Relaxed structures: Fe(110) on ZnAl2O4(001) (spinel structure)

The metal film is strained to fit the substrate, and the learned potential PET-MAD placed it. DFT then relaxed the substrate's upper half and the film's two nearest planes, with the rest of the film rigid.

The interface (16 Al, 48 Fe, 32 O and 8 Zn atoms), relaxed in r2SCAN+rVV10:
104
Lattice="5.7007 5.7007 0 -5.7007 5.7007 0 0 0 25.2053" pbc="T T F"
O 0.001 2.979 5.5
O -0.003 11.272 5.501
O 0.003 5.433 5.569
O -0.006 8.817 5.57
Zn -1.383 1.423 5.756
Zn 1.392 1.43 5.75
O -2.764 3.028 5.759
O 2.761 3.028 5.777
Al -1.383 4.301 5.815
Al 1.389 4.306 5.831
O -2.939 5.522 5.758
O 2.937 5.52 5.778
Al -1.391 9.946 5.832
Al 1.381 9.949 5.815
Zn 0 7.126 6.504
O -4.108 4.261 7.643
O -1.594 4.288 7.643
O 1.598 4.288 7.665
O 4.101 4.26 7.666
Al -2.83 5.699 7.75
Al 2.831 5.701 7.784
O -4.069 7.121 7.783
O -1.552 7.122 7.805
O 1.55 7.128 7.806
O 4.068 7.128 7.785
Al -2.833 8.549 7.783
Al 2.829 8.551 7.751
Zn 0 4.276 8.729
Zn 0 9.976 8.729
O -2.853 5.827 9.631
O 2.85 8.424 9.632
Al -1.429 1.43 9.652
O 2.849 5.909 9.683
Al -4.278 7.121 9.651
Al -1.419 7.12 9.698
Al 1.418 7.134 9.696
O -2.854 8.34 9.687
O 0.023 0.178 9.798
O -0.034 2.675 9.806
O -0.029 5.858 9.838
O 0.031 8.393 9.842
Zn -2.849 4.276 10.818
O -1.266 1.374 11.631
O 1.249 1.466 11.631
Al -5.664 5.693 11.642
O 1.277 7.076 11.627
O -1.269 7.168 11.627
Al -0.051 2.854 11.654
Al -0.03 5.684 11.699
Al 0.04 8.567 11.71
O 1.236 4.245 11.786
Zn 2.844 5.687 11.789
Zn -2.852 8.524 11.81
O -1.246 9.993 11.788
O 1.23 10.007 11.926
O -1.238 4.264 11.952
Fe 1.58 4.049 13.898
Fe 4.047 4.414 13.892
Fe 1.149 1.621 13.971
Fe -2.646 5.423 14.046
Fe 4.44 6.851 13.96
Fe -0.776 3.55 14.13
Fe 2.537 8.72 14.122
Fe 0.691 10.588 14.11
Fe 2.004 6.408 14.167
Fe -2.124 7.767 14.196
Fe -0.325 5.933 14.415
Fe 0.206 8.226 14.432
Fe 3.065 5.412 16.149
Fe 5.417 5.912 16.149
Fe 0.198 2.56 16.158
Fe 2.547 3.06 16.162
Fe -1.72 4.462 16.213
Fe 0.696 4.907 16.239
Fe -3.626 6.377 16.162
Fe 3.541 7.783 16.177
Fe -0.798 9.265 16.245
Fe 1.613 9.698 16.215
Fe -1.266 6.867 16.308
Fe 1.172 7.287 16.303
Fe 1.117 1.597 18.29
Fe -0.783 3.497 18.29
Fe 1.592 3.972 18.29
Fe 3.968 4.447 18.29
Fe -2.683 5.398 18.29
Fe -0.308 5.873 18.29
Fe 2.068 6.348 18.29
Fe 4.443 6.823 18.29
Fe -2.208 7.773 18.29
Fe 0.167 8.248 18.29
Fe 2.543 8.723 18.29
Fe 0.642 10.623 18.29
Fe 0.167 2.547 20.309
Fe 2.543 3.022 20.309
Fe -1.733 4.447 20.309
Fe 0.642 4.923 20.309
Fe 3.018 5.398 20.309
Fe 5.393 5.873 20.309
Fe -3.633 6.348 20.309
Fe -1.258 6.823 20.309
Fe 1.117 7.298 20.309
Fe 3.493 7.773 20.309
Fe -0.783 9.198 20.309
Fe 1.593 9.673 20.309

The substrate's slab alone (16 Al, 32 O and 8 Zn atoms), relaxed in r2SCAN+rVV10:
56
Lattice="5.7007 5.7007 0 -5.7007 5.7007 0 0 0 25.2053" pbc="T T F"
O 0.001 2.979 5.5
O -0.003 11.272 5.501
O 0.003 5.433 5.569
O -0.006 8.817 5.57
Zn -1.383 1.423 5.756
Zn 1.392 1.43 5.75
O -2.764 3.028 5.759
O 2.761 3.028 5.777
Al -1.383 4.301 5.815
Al 1.389 4.306 5.831
O -2.939 5.522 5.758
O 2.937 5.52 5.778
Al -1.391 9.946 5.832
Al 1.381 9.949 5.815
Zn 0 7.126 6.504
O -4.108 4.261 7.643
O -1.594 4.288 7.643
O 1.598 4.288 7.665
O 4.101 4.26 7.666
Al -2.83 5.699 7.75
Al 2.831 5.701 7.784
O -4.069 7.121 7.783
O -1.552 7.122 7.805
O 1.55 7.128 7.806
O 4.068 7.128 7.785
Al -2.833 8.549 7.783
Al 2.829 8.551 7.751
Zn 0 4.276 8.729
Zn 0 9.976 8.729
Al -1.426 1.445 9.673
O -2.847 5.826 9.652
O 2.849 5.907 9.673
Al -4.274 7.106 9.673
Al -1.424 7.105 9.706
Al 1.424 7.147 9.706
O -2.848 8.344 9.673
O 2.847 8.425 9.652
O 0.013 0.173 9.793
O -0.013 2.676 9.792
O -0.013 5.868 9.816
O 0.013 8.382 9.815
Zn -2.85 4.275 10.951
Al -0.029 2.886 11.626
Al -0.023 5.657 11.644
Al 0.026 8.595 11.643
Al 0.031 11.367 11.627
O -1.246 1.341 11.679
O 1.247 1.512 11.68
Zn 2.848 2.89 11.702
Zn 2.857 5.665 11.703
O 1.248 7.037 11.697
O -1.247 7.217 11.698
O -1.157 4.273 11.886
O 1.159 9.98 11.886
O 1.298 4.273 11.957
O -1.297 9.983 11.956

The strained film alone (48 Fe atoms), relaxed in r2SCAN+rVV10:
48
Lattice="5.7007 5.7007 0 -5.7007 5.7007 0 0 0 25.2053" pbc="T T F"
Fe -0.712 1.904 13.899
Fe 1.663 2.379 13.899
Fe -2.612 3.805 13.899
Fe -0.237 4.28 13.899
Fe 2.138 4.755 13.899
Fe 4.513 5.23 13.899
Fe -4.513 5.705 13.899
Fe -2.137 6.18 13.899
Fe 0.238 6.655 13.899
Fe 2.613 7.13 13.899
Fe -1.662 8.555 13.899
Fe 0.713 9.03 13.899
Fe 0.237 0.953 15.987
Fe -1.663 2.854 15.987
Fe 0.712 3.329 15.987
Fe 3.088 3.804 15.987
Fe -3.563 4.754 15.987
Fe -1.188 5.229 15.987
Fe 1.187 5.704 15.987
Fe 3.563 6.179 15.987
Fe -3.088 7.129 15.987
Fe -0.713 7.604 15.987
Fe 1.662 8.079 15.987
Fe -0.238 9.979 15.987
Fe -0.7 1.916 18.08
Fe 1.675 2.391 18.08
Fe -2.601 3.816 18.08
Fe -0.225 4.291 18.08
Fe 2.15 4.767 18.08
Fe 4.525 5.242 18.08
Fe -4.501 5.717 18.08
Fe -2.126 6.192 18.08
Fe 0.25 6.667 18.08
Fe 2.625 7.142 18.08
Fe -1.651 8.567 18.08
Fe 0.725 9.042 18.08
Fe 0.25 0.966 20.098
Fe -1.65 2.866 20.098
Fe 0.725 3.341 20.098
Fe 3.1 3.816 20.098
Fe -3.551 4.767 20.098
Fe -1.175 5.242 20.098
Fe 1.2 5.717 20.098
Fe 3.575 6.192 20.098
Fe -3.076 7.142 20.098
Fe -0.7 7.617 20.098
Fe 1.675 8.092 20.098
Fe -0.225 9.992 20.098
